Relaxed point defects in Sr2NbCu3O6 (P63/mcm)

Each is one defect in a periodic cell, named by the atoms that it adds and removes. Nearby atoms may have rearranged, and its site needn't be the most stable one. Unless it was free, the lattice is the bulk crystal's, which may come from another functional.

Nb in place of one Sr atom (Cu18Nb7O36Sr11, charge +2, atomic moments summing to 0.9 μB), loosely relaxed in r2SCAN:
72
Lattice="9.3078 5.3739 0 0 10.7477 0 0 0 11.4963" pbc="T T T"
Sr 3.082 8.95 0.111
Nb 9.289 8.956 0.084
Sr 3.118 1.806 0.248
Sr 6.179 7.125 0.251
Sr 9.26 12.561 0.256
O 1.795 3.784 1.019
O 2.225 6.781 1.04
O 8.557 7.285 1.018
O 5.394 9.296 1.037
O 8.211 10.422 1.02
O 1.631 10.782 1.037
O 4.581 5.216 1.074
O 5.575 12.119 1.07
O 8.403 14.904 1.074
Cu 1.949 3.879 2.846
Cu 8.571 7.111 2.845
Cu 8.049 10.5 2.848
Cu 4.609 5.246 2.892
Cu 2.218 6.729 2.855
Cu 5.455 9.316 2.851
Cu 1.586 10.816 2.852
Cu 5.537 12.118 2.888
Cu 8.416 14.871 2.892
O 8.471 6.893 4.65
O 2.175 3.902 4.652
O 4.786 5.315 4.694
O 2.201 6.837 4.659
O 5.36 9.248 4.656
O 7.915 10.694 4.652
O 1.689 10.776 4.656
O 5.383 12.244 4.69
O 8.386 14.674 4.694
Sr 3.095 1.787 5.71
Sr 6.183 7.15 5.71
Sr 3.082 8.955 5.692
Sr 9.28 12.552 5.712
Nb 3.052 5.358 5.752
Nb 9.29 5.405 5.752
Sr 9.288 8.952 5.842
Nb 6.214 10.726 5.751
Sr 6.187 3.578 5.861
O 3.886 3.868 6.85
O 3.936 6.867 6.786
O 0.852 9.263 6.786
O 4.467 10.735 6.787
O 0.86 1.477 6.881
O 1.361 5.396 6.879
O 7.586 5.427 6.855
O 7.027 9.243 6.878
O 7.085 12.19 6.855
Cu 3.838 6.741 8.589
Cu 0.794 9.409 8.589
Cu 4.621 10.713 8.59
Cu 0.78 1.584 8.693
Cu 3.757 3.922 8.66
Cu 1.31 5.278 8.691
Cu 7.688 5.515 8.665
Cu 7.157 9.253 8.69
Cu 7.097 12.048 8.666
O 3.9 6.851 10.412
O 0.851 9.297 10.413
O 4.489 10.715 10.414
O 0.794 1.81 10.52
O 3.849 3.774 10.476
O 1.11 5.169 10.518
O 7.517 5.506 10.481
O 7.347 9.134 10.517
O 7.188 12.208 10.481
Nb 0.021 0.051 11.325
Nb 3.019 5.381 11.326
Nb 6.207 10.681 11.32
Sr 6.182 3.581 11.441

Nb in place of one Cu atom (Cu17Nb7O36Sr12, charge +4), loosely relaxed in r2SCAN:
72
Lattice="9.3078 5.3739 0 0 10.7477 0 0 0 11.4963" pbc="T T T"
Sr 0.027 7.142 0.038
Sr 6.191 7.225 0.211
Sr 3.14 1.824 0.314
O 2.19 3.996 1.084
O 4.816 5.347 1.079
O 8.593 6.831 1.087
O 2.294 7.002 1.082
O 5.304 9.372 1.072
O 7.929 10.746 1.074
O 5.451 12.306 1.093
O 1.645 10.564 1.378
O 8.66 14.656 1.468
Cu 2.183 4.092 2.873
Cu 4.777 5.305 2.875
Cu 8.63 6.813 2.872
Cu 2.218 7.117 2.876
Cu 5.299 9.391 2.877
Nb 0.781 9.696 2.873
Cu 7.894 10.882 2.877
Cu 5.601 12.318 2.876
Cu 7.776 13.419 2.864
O 8.667 14.663 4.296
O 1.654 10.56 4.36
O 2.183 3.993 4.662
O 4.811 5.339 4.673
O 8.573 6.823 4.654
O 2.288 6.998 4.669
O 5.298 9.369 4.683
O 7.924 10.741 4.68
O 5.453 12.303 4.659
Sr 3.139 1.822 5.422
Sr 6.184 7.22 5.542
Sr 0.022 7.138 5.715
Sr 0.021 3.642 5.832
Sr 6.152 3.582 5.822
Nb 3.125 5.393 5.788
Nb 6.217 10.774 5.833
Nb 9.302 5.431 5.89
Sr 3.164 8.976 5.938
O 1.018 1.434 6.761
O 3.891 3.845 6.8
O 7.595 5.395 6.789
O 1.396 5.455 6.818
O 4.056 6.859 6.811
O 7.036 9.235 6.811
O 0.819 9.253 6.786
O 4.464 10.918 6.805
O 7.126 12.279 6.822
Cu 1.013 1.308 8.596
Cu 3.834 3.902 8.626
Cu 7.717 5.396 8.627
Cu 1.498 5.483 8.623
Cu 4.02 6.766 8.624
Cu 6.974 9.345 8.625
Cu 0.735 9.354 8.627
Cu 4.562 10.966 8.624
Cu 7.078 12.191 8.627
O 1.016 1.441 10.437
O 1.402 5.46 10.429
O 4.063 6.865 10.437
O 7.04 9.24 10.438
O 4.469 10.919 10.443
O 7.129 12.284 10.431
O 3.9 3.849 10.452
O 7.6 5.399 10.464
O 0.827 9.255 10.467
Nb 0.012 0.073 11.34
Sr 3.171 8.981 11.313
Sr 6.162 3.587 11.438
Sr 0.026 3.65 11.409
Nb 6.22 10.777 11.417
Nb 3.131 5.399 11.459

Nb in place of one Cu atom (Cu17Nb7O36Sr12, charge +3, atomic moments summing to 0.9 μB), loosely relaxed in r2SCAN:
72
Lattice="9.3078 5.3739 0 0 10.7477 0 0 0 11.4963" pbc="T T T"
Sr 0.04 7.149 0.044
Sr 6.194 7.214 0.196
Sr 3.136 1.823 0.287
O 2.207 3.97 1.081
O 4.826 5.344 1.077
O 2.314 6.935 1.063
O 8.559 6.86 1.071
O 5.316 9.366 1.071
O 7.93 10.755 1.072
O 5.445 12.296 1.089
O 1.625 10.593 1.347
O 8.623 14.672 1.431
Cu 2.206 4.041 2.875
Cu 4.787 5.307 2.877
Cu 8.572 6.892 2.873
Cu 2.206 7.122 2.875
Cu 5.311 9.39 2.877
Nb 0.719 9.77 2.872
Cu 7.894 10.89 2.876
Cu 5.595 12.314 2.875
Cu 7.774 13.444 2.862
O 8.624 14.675 4.32
O 1.629 10.589 4.394
O 2.203 3.97 4.668
O 4.825 5.339 4.677
O 2.313 6.933 4.687
O 8.547 6.856 4.674
O 5.313 9.364 4.682
O 7.927 10.752 4.679
O 5.447 12.294 4.661
Sr 3.135 1.819 5.455
Sr 6.19 7.212 5.558
Sr 0.037 7.147 5.703
Sr 0.028 3.639 5.806
Sr 6.171 3.588 5.797
Nb 3.126 5.398 5.787
Nb 6.222 10.773 5.838
Nb 9.301 5.447 5.871
Sr 3.151 8.973 5.883
O 1.005 1.448 6.774
O 3.918 3.833 6.799
O 1.393 5.438 6.82
O 7.592 5.39 6.79
O 4.057 6.869 6.814
O 7.05 9.238 6.812
O 0.823 9.264 6.784
O 4.467 10.891 6.805
O 7.133 12.281 6.819
Cu 1.002 1.317 8.607
Cu 3.867 3.881 8.625
Cu 7.713 5.389 8.625
Cu 1.504 5.454 8.623
Cu 4.024 6.771 8.625
Cu 6.985 9.347 8.626
Cu 0.75 9.359 8.624
Cu 4.566 10.951 8.624
Cu 7.078 12.191 8.625
O 1.004 1.452 10.443
O 3.924 3.836 10.45
O 1.397 5.439 10.426
O 4.062 6.872 10.435
O 7.052 9.239 10.439
O 4.469 10.891 10.443
O 7.134 12.284 10.431
O 7.593 5.393 10.46
O 0.828 9.266 10.463
Nb 0.002 0.084 11.362
Sr 0.031 3.644 11.439
Sr 3.155 8.973 11.365
Nb 6.224 10.775 11.411
Sr 6.176 3.592 11.457
Nb 3.13 5.401 11.46
